Relaxed crystal structures

TlAg2PSe4 (I-42m), relaxed in r2SCAN+rVV10:
{"group": "I-42m", "cell": {"a": 6.998, "c": 8.186}, "sites": [["Tl", "2a", 0, 0, 0], ["Ag", "4d", 0, 0.5, 0.25], ["P", "2b", 0, 0, 0.5], ["Se", "8i", 0.1884, 0.1884, 0.3528]]}

TlAgSe2 (I-42d), relaxed in r2SCAN+rVV10:
{"group": "I-42d", "cell": {"a": 6.136, "c": 12.197}, "sites": [["Ag", "4a", 0, 0, 0], ["Tl", "4b", 0, 0, 0.5], ["Se", "8d", 0.2413, 0.25, 0.125]]}

TlAgSe2 (I-42d), relaxed in PBE0:
{"group": "I-42d", "cell": {"a": 6.196, "c": 12.192}, "sites": [["Ag", "4a", 0, 0, 0], ["Tl", "4b", 0, 0, 0.5], ["Se", "8d", 0.2495, 0.25, 0.125]]}

LiTlSe2 (I-42d), relaxed in r2SCAN+rVV10:
{"group": "I-42d", "cell": {"a": 5.971, "c": 12.01}, "sites": [["Li", "4a", 0, 0, 0], ["Tl", "4b", 0, 0, 0.5], ["Se", "8d", 0.2295, 0.25, 0.125]]}

TlZn4AsSe4 (Imm2), relaxed in r2SCAN+rVV10:
{"group": "Imm2", "cell": {"a": 4.101, "b": 20.453, "c": 5.709}, "sites": [["Tl", "2a", 0, 0, 0], ["As", "2b", 0, 0.5, 0.7777], ["Zn", "4d", 0, 0.203, -0.0152], ["Zn", "4d", 0, 0.3961, -0.0227], ["Se", "4d", 0, 0.1086, 0.72], ["Se", "4d", 0, 0.2987, 0.7256]]}

NaTlSe2 (R-3m), relaxed in r2SCAN+rVV10:
{"group": "R-3m", "cell": {"a": 4.07, "c": 20.834}, "sites": [["Na", "3a", 0, 0, 0], ["Tl", "3b", 0, 0, 0.5], ["Se", "6c", 0, 0, 0.2437]]}

LiTlZn2Se4 (I-42m), relaxed in r2SCAN+rVV10:
{"group": "I-42m", "cell": {"a": 5.751, "c": 11.778}, "sites": [["Li", "2a", 0, 0, 0], ["Tl", "2b", 0, 0, 0.5], ["Zn", "4d", 0, 0.5, 0.25], ["Se", "8i", 0.2363, 0.2363, 0.1337]]}

TlCd4AsSe4 (Imm2), relaxed in r2SCAN+rVV10:
{"group": "Imm2", "cell": {"a": 4.35, "b": 21.779, "c": 6.088}, "sites": [["Tl", "2a", 0, 0, 0], ["As", "2b", 0, 0.5, 0.7421], ["Cd", "4d", 0, 0.1997, -0.0133], ["Cd", "4d", 0, 0.3995, -0.0243], ["Se", "4d", 0, 0.1013, 0.7294], ["Se", "4d", 0, 0.2984, 0.7338]]}

TlCd4AsSe4 (R3m), no spin, relaxed in r2SCAN+rVV10:
{"group": "R3m", "cell": {"a": 4.337, "c": 53.05}, "sites": [["Tl", "3a", 0, 0, 0], ["Se", "3a", 0, 0, 0.0522], ["Cd", "3a", 0, 0, 0.2009], ["Se", "3a", 0, 0, 0.2506], ["Cd", "3a", 0, 0, 0.402], ["Se", "3a", 0, 0, 0.4517], ["Cd", "3a", 0, 0, 0.6008], ["As", "3a", 0, 0, 0.6507], ["Cd", "3a", 0, 0, 0.8015], ["Se", "3a", 0, 0, 0.8512]]}

TlMg4AsSe4 (R3m), relaxed in r2SCAN+rVV10:
{"group": "R3m", "cell": {"a": 4.252, "c": 51.783}, "sites": [["Tl", "3a", 0, 0, 0], ["Se", "3a", 0, 0, 0.0537], ["Mg", "3a", 0, 0, 0.1997], ["Se", "3a", 0, 0, 0.2493], ["Mg", "3a", 0, 0, 0.4023], ["Se", "3a", 0, 0, 0.4519], ["Mg", "3a", 0, 0, 0.5983], ["As", "3a", 0, 0, 0.6491], ["Mg", "3a", 0, 0, 0.801], ["Se", "3a", 0, 0, 0.8506]]}
